Orthorhombic Fe6In2SnPb3 from first principles

Fe6In2SnPb3 was derived from Fe3InSn2 (P6/mmm; itself a constructed crystal) by replacing 75% of the Sn by Pb in an ordered pattern.

Method
The geometry is from r2SCAN (500 eV cutoff) under symmetry constraints. Values from the hybrid HSE06 and PBEsol follow a separate relaxation.

Computing times, on virtual CPUs of a shared AMD EPYC server
Method | k-points | One run
r2SCAN | 7×7×7 | 5 min on 2 CPUs
PBEsol | 7×7×7 | 3.3 min on 2 CPUs
r2SCAN+rVV10 | 7×7×7 | 1.8 min on 4 CPUs
HSE06 | 7×7×7 | 2.8 min on 16 CPUs
PBEsol+DMFT (w2dynamics) | 8×8×8 | not given
One run is the wall time to compute the 12-atom cell from scratch, at fixed geometry with those k-points, plus any analysis of its bands, orbitals and charges, which differs between methods. DMFT's k-points and times are for primitive cells, which can have fewer atoms, and one run covers its bands and all the iterations of its loop.

r2SCAN tends to overstate a metal's moments. HSE06 tends to make a metal's bands too wide and its moments too large, so a GGA is often nearer to measurement. The density of states is a broadened average over interpolated bands, and can be 20% or more from the value at the Fermi level itself. Bulk Fe6In2SnPb3 was computed with parallel spins. At its relaxed geometry under PBEsol, the lower of two antiparallel starts ends about 20 meV per magnetic atom lower, so the moment, gap and stability given are not the ground state's. That test may not hold for r2SCAN, which finds much larger moments.

Structure
Orthorhombic, Imm2 (No. 44), with a = 5.396 Å, b = 9.280 Å, c = 9.360 Å
Fe 4d (0, 0.252, 0.503), 8e (0.255, 0.247, 0.249)
In 4d (0, 0.250, 0.000)
Pb 2b (0, 1/2, 0.336), 2a (0, 0, 0.331), 2a (0, 0, 0.666)
Sn 2b (1/2, 0, 0.167)

Stability
At 0 K, PBEsol finds no imaginary vibration at the zone centre. In r2SCAN it is unstable against its elements.

Properties
Property | r2SCAN | HSE06 | PBEsol
Formation energy (eV/atom) | 0.211 | 0.146 | 0.200
Spin moment per atom (μB) | 1.25 | 1.42 | 0.95
Volume per atom (Å³) | 19.53 | 20.54 | 18.12
Bulk modulus (GPa) | 72 | n/a | 95
Density of states within 0.4 eV of E_F (states/eV per atom) | 0.55 | 0.36 | 0.71

It has no band gap in r2SCAN, and the states at the Fermi level are mainly Fe d. It has none in HSE06 either. Dynamical mean-field theory (PBEsol+DMFT in w2dynamics; U = 6.6 eV and J = 0.82 eV on Fe d) describes the paramagnet at 600 K. Such results depend on U and J. The paramagnet is a bad metal, in which d electrons of Fe scatter too strongly to form quasiparticles, so it has no mass enhancement. It has unscreened d moments of up to 2.0 μB.